Relaxed crystal structures

Y2ZnAs2Se (I4/mmm), relaxed in r2SCAN+rVV10:
{"group": "I4/mmm", "cell": {"a": 4.087, "c": 16.584}, "sites": [["Y", "4e", 0, 0, 0.3337], ["Zn", "2a", 0, 0, 0], ["As", "4e", 0, 0, 0.1578], ["Se", "2b", 0, 0, 0.5]]}

Y2ZnAs2Se (R3m), relaxed in r2SCAN+rVV10:
{"group": "R3m", "cell": {"a": 4.092, "c": 29.721}, "sites": [["Se", "3a", 0, 0, 0], ["Y", "3a", 0, 0, 0.3853], ["As", "3a", 0, 0, 0.776], ["Y", "3a", 0, 0, 0.1659], ["As", "3a", 0, 0, 0.5571], ["Zn", "3a", 0, 0, 0.9181]]}

Y2ZnAs2Se (Pnma), relaxed in r2SCAN+rVV10:
{"group": "Pnma", "cell": {"a": 10.689, "b": 3.978, "c": 12.99}, "sites": [["Y", "4c", 0.7941, 0.25, -0.0007], ["Y", "4c", 0.0261, 0.25, 0.7482], ["Zn", "4c", 0.2209, 0.25, 0.2341], ["As", "4c", 0.0496, 0.25, 0.1065], ["Se", "4c", 0.391, 0.25, 0.1015], ["As", "4c", 0.2738, 0.25, 0.8444]]}

Y2ZnAs2Se (R-3m), relaxed in r2SCAN+rVV10:
{"group": "R-3m", "cell": {"a": 4.134, "c": 59.186}, "sites": [["As", "6c", 0, 0, 0.3616], ["Zn", "6c", 0, 0, 0.682], ["Y", "6c", 0, 0, 0.0605], ["As", "6c", 0, 0, 0.7519], ["Y", "6c", 0, 0, 0.4507], ["Se", "6c", 0, 0, 0.1403]]}

Y2ZnAs2Se (P63mc), relaxed in r2SCAN+rVV10:
{"group": "P6_3mc", "cell": {"a": 4.094, "c": 19.818}, "sites": [["Se", "2b", "1/3", "2/3", 0], ["Y", "2a", 0, 0, 0.078], ["As", "2b", "1/3", "2/3", 0.6639], ["Y", "2b", "1/3", "2/3", 0.2487], ["As", "2a", 0, 0, 0.3353], ["Zn", "2b", "1/3", "2/3", 0.8772]]}

Y2ZnAs2Se (P3m1), relaxed in r2SCAN+rVV10:
{"group": "P3m1", "cell": {"a": 4.074, "c": 119.413}, "sites": [["Se", "1a", 0, 0, 0], ["Y", "1c", "2/3", "1/3", 0.0131], ["As", "1b", "1/3", "2/3", 0.0273], ["Y", "1a", 0, 0, 0.0415], ["As", "1c", "2/3", "1/3", 0.0556], ["Y", "1b", "1/3", "2/3", 0.0697], ["As", "1a", 0, 0, 0.0838], ["Y", "1c", "2/3", "1/3", 0.098], ["As", "1b", "1/3", "2/3", 0.1121], ["Y", "1a", 0, 0, 0.1262], ["As", "1c", "2/3", "1/3", 0.1403], ["Y", "1b", "1/3", "2/3", 0.1544], ["As", "1a", 0, 0, 0.1685], ["Y", "1c", "2/3", "1/3", 0.1826], ["As", "1b", "1/3", "2/3", 0.1967], ["Y", "1a", 0, 0, 0.2108], ["As", "1c", "2/3", "1/3", 0.2249], ["Y", "1b", "1/3", "2/3", 0.239], ["As", "1a", 0, 0, 0.2532], ["Y", "1c", "2/3", "1/3", 0.2673], ["As", "1b", "1/3", "2/3", 0.2814], ["Y", "1a", 0, 0, 0.2955], ["As", "1c", "2/3", "1/3", 0.3096], ["Y", "1b", "1/3", "2/3", 0.3237], ["As", "1a", 0, 0, 0.3378], ["Y", "1c", "2/3", "1/3", 0.352], ["As", "1b", "1/3", "2/3", 0.3661], ["Y", "1a", 0, 0, 0.3802], ["As", "1c", "2/3", "1/3", 0.3943], ["Y", "1b", "1/3", "2/3", 0.4084], ["As", "1a", 0, 0, 0.4225], ["Y", "1c", "2/3", "1/3", 0.4366], ["As", "1b", "1/3", "2/3", 0.4507], ["Y", "1a", 0, 0, 0.4649], ["As", "1c", "2/3", "1/3", 0.479], ["Y", "1b", "1/3", "2/3", 0.4931], ["As", "1a", 0, 0, 0.5072], ["Y", "1c", "2/3", "1/3", 0.5213], ["As", "1b", "1/3", "2/3", 0.5354], ["Y", "1a", 0, 0, 0.5495], ["As", "1c", "2/3", "1/3", 0.5636], ["Y", "1b", "1/3", "2/3", 0.5777], ["As", "1a", 0, 0, 0.5919], ["Y", "1c", "2/3", "1/3", 0.6059], ["As", "1b", "1/3", "2/3", 0.6201], ["Y", "1a", 0, 0, 0.6342], ["As", "1c", "2/3", "1/3", 0.6483], ["Y", "1b", "1/3", "2/3", 0.6625], ["As", "1a", 0, 0, 0.6769], ["Zn", "1c", "2/3", "1/3", 0.6839], ["Se", "1c", "2/3", "1/3", 0.7043], ["Zn", "1b", "1/3", "2/3", 0.7107], ["Se", "1b", "1/3", "2/3", 0.7312], ["Zn", "1a", 0, 0, 0.7376], ["Se", "1a", 0, 0, 0.7581], ["Zn", "1c", "2/3", "1/3", 0.7645], ["Se", "1c", "2/3", "1/3", 0.785], ["Zn", "1b", "1/3", "2/3", 0.7914], ["Se", "1b", "1/3", "2/3", 0.8119], ["Zn", "1a", 0, 0, 0.8183], ["Se", "1a", 0, 0, 0.8388], ["Zn", "1c", "2/3", "1/3", 0.8452], ["Se", "1c", "2/3", "1/3", 0.8657], ["Zn", "1b", "1/3", "2/3", 0.8721], ["Se", "1b", "1/3", "2/3", 0.8926], ["Zn", "1a", 0, 0, 0.8989], ["Se", "1a", 0, 0, 0.9194], ["Zn", "1c", "2/3", "1/3", 0.9258], ["Se", "1c", "2/3", "1/3", 0.9463], ["Zn", "1b", "1/3", "2/3", 0.9527], ["Se", "1b", "1/3", "2/3", 0.9732], ["Zn", "1a", 0, 0, 0.9795]]}

Y2ZnAs2Se (Pnma), relaxed in r2SCAN+rVV10:
{"group": "Pnma", "cell": {"a": 8.163, "b": 4.038, "c": 16.322}, "sites": [["Y", "4c", 0.4222, 0.25, 0.7229], ["Y", "4c", 0.2438, 0.25, 0.4608], ["Zn", "4c", 0.3868, 0.25, 0.1406], ["As", "4c", 0.3088, 0.25, 0.283], ["Se", "4c", 0.1102, 0.25, 0.0701], ["As", "4c", -0.0168, 0.25, 0.593]]}

Y2ZnAs2Se (R3m), relaxed in r2SCAN+rVV10:
{"group": "R3m", "cell": {"a": 4.129, "c": 30.362}, "sites": [["As", "3a", 0, 0, 0], ["Y", "3a", 0, 0, 0.3791], ["As", "3a", 0, 0, 0.7744], ["Y", "3a", 0, 0, 0.1569], ["Se", "3a", 0, 0, 0.5516], ["Zn", "3a", 0, 0, 0.9249]]}

Y2ZnAs2Se (R3m), relaxed in r2SCAN+rVV10:
{"group": "R3m", "cell": {"a": 4.083, "c": 59.572}, "sites": [["Y", "3a", 0, 0, 0], ["Y", "3a", 0, 0, 0.17], ["Y", "3a", 0, 0, 0.3902], ["Y", "3a", 0, 0, 0.7801], ["Zn", "3a", 0, 0, 0.2662], ["Zn", "3a", 0, 0, 0.5462], ["As", "3a", 0, 0, 0.0852], ["As", "3a", 0, 0, 0.475], ["As", "3a", 0, 0, 0.6953], ["As", "3a", 0, 0, 0.8655], ["Se", "3a", 0, 0, 0.3072], ["Se", "3a", 0, 0, 0.5871]]}
